Relaxed structures: P42/mnm ZnF2(101) on P63/mmc BaNiO3(10-10)

1 cell of ZnF2(101) on 1 of BaNiO3(10-10), with [010] along [0001]; the film is strained by +1.7% and −0.3% in the plane and −0.7% along its normal. The learned potential PET-MAD placed the film on the substrate, for up to three pairs of terminations. DFT then relaxed up to 6 Å on each side of the interface, with the rest of the substrate held and the rest of the film rigid, and the same atoms of each slab alone.

The interface (10 Ba, 28 F, 10 Ni, 30 O and 14 Zn atoms), relaxed in r2SCAN+rVV10:
92
Lattice="4.7635 0 0 0 5.6156 0 0 0 56" pbc="T T F"
O 3.574 0.001 7.478
Ba 3.57 2.812 7.486
O 1.194 1.274 8.207
O 1.194 4.341 8.208
Ni 0.009 0.002 8.889
Ni 2.378 0.001 8.89
O 3.577 1.259 9.62
O 3.576 4.358 9.62
O 1.195 0.002 10.357
Ba 1.188 2.808 10.597
Ba 3.573 0 12.193
O 3.573 2.808 12.373
O 1.191 1.559 13.094
O 1.191 4.057 13.094
Ni 0 2.808 13.815
Ni 2.382 2.808 13.815
O 3.573 1.559 14.536
O 3.573 4.057 14.536
O 1.191 2.808 15.257
Ba 1.191 0 15.436
Ba 3.573 2.808 17.057
O 3.573 0 17.236
O 1.191 1.249 17.957
O 1.191 4.367 17.957
Ni 0 0 18.678
Ni 2.382 0 18.678
O 3.573 1.249 19.399
O 3.573 4.367 19.399
O 1.191 0 20.12
Ba 1.191 2.808 20.299
Ba 3.573 0 21.92
O 3.573 2.808 22.099
O 1.191 1.559 22.82
O 1.191 4.057 22.82
Ni 0 2.808 23.541
Ni 2.382 2.808 23.541
O 3.573 1.559 24.262
O 3.573 4.057 24.262
O 1.191 2.808 24.983
Ba 1.221 0.001 25.182
Ba 3.603 2.804 26.771
O 3.674 0.017 27.002
O 1.305 1.248 27.734
O 1.306 4.373 27.697
Ni 0.098 5.606 28.439
Ni 2.498 5.606 28.455
O 3.689 1.24 29.131
O 3.691 4.332 29.058
Ba 1.22 2.805 29.871
O 1.269 5.577 29.914
F 3.001 4.173 31.628
F 2.477 1.578 31.789
Zn 1.569 5.496 31.974
Zn 3.813 2.719 32.564
F 0.674 3.765 32.871
F 0.072 0.982 32.951
F 2.401 5.329 34.025
F 2.996 2.539 34.306
Zn 3.885 0.806 34.812
Zn 1.488 3.731 34.825
F 0.566 2.032 35.572
F 0.016 4.814 35.591
F 2.898 0.756 36.627
F 2.423 3.565 36.627
Zn 1.47 1.95 37.414
Zn 3.851 4.758 37.415
F 0.515 0.336 38.204
F 0.044 3.146 38.205
F 2.423 1.829 39.213
F 2.898 4.636 39.214
Zn 1.47 0.214 40.001
Zn 3.851 3.022 40.001
F 0.044 1.411 40.791
F 0.515 4.216 40.79
F 2.423 0.093 41.799
F 2.898 2.901 41.8
Zn 3.851 1.287 42.587
Zn 1.47 4.094 42.587
F 0.515 2.48 43.377
F 0.044 5.29 43.377
F 2.912 1.19 44.395
F 2.41 3.997 44.393
Zn 1.504 2.374 45.183
Zn 3.819 5.181 45.184
F 0.536 0.739 45.87
F 0.027 3.547 45.87
F 2.421 2.229 47.043
F 2.904 5.038 47.043
Zn 1.328 0.56 47.703
Zn 3.999 3.367 47.7
F 0.061 1.82 48.477
F 0.5 4.629 48.478

The strained slab of P42/mnm ZnF2(101) alone (28 F and 14 Zn atoms), relaxed in r2SCAN+rVV10:
42
Lattice="4.7635 0 0 0 5.6156 0 0 0 30.24" pbc="T T F"
F 2.45 1.412 6.648
F 2.89 4.219 6.645
Zn 3.718 2.67 7.422
Zn 1.624 5.476 7.422
F 0.045 0.992 8.078
F 0.536 3.799 8.078
F 2.929 2.486 9.254
F 2.413 5.293 9.254
Zn 3.895 0.847 9.937
Zn 1.447 3.656 9.938
F 0.542 2.03 10.724
F 0.038 4.837 10.725
F 2.909 0.74 11.744
F 2.434 3.548 11.743
Zn 1.481 1.933 12.531
Zn 3.862 4.741 12.532
F 0.525 0.319 13.321
F 0.054 3.129 13.322
F 2.434 1.812 14.33
F 2.909 4.619 14.33
Zn 1.481 0.197 15.117
Zn 3.862 3.006 15.118
F 0.054 1.394 15.908
F 0.525 4.199 15.907
F 2.434 0.077 16.916
F 2.909 2.884 16.916
Zn 3.862 1.27 17.704
Zn 1.481 4.077 17.703
F 0.525 2.464 18.493
F 0.054 5.274 18.494
F 2.923 1.173 19.511
F 2.421 3.98 19.509
Zn 1.514 2.358 20.3
Zn 3.829 5.165 20.3
F 0.547 0.722 20.986
F 0.037 3.531 20.987
F 2.432 2.213 22.16
F 2.915 5.022 22.16
Zn 1.338 0.544 22.819
Zn 4.01 3.35 22.817
F 0.072 1.803 23.593
F 0.511 4.612 23.595
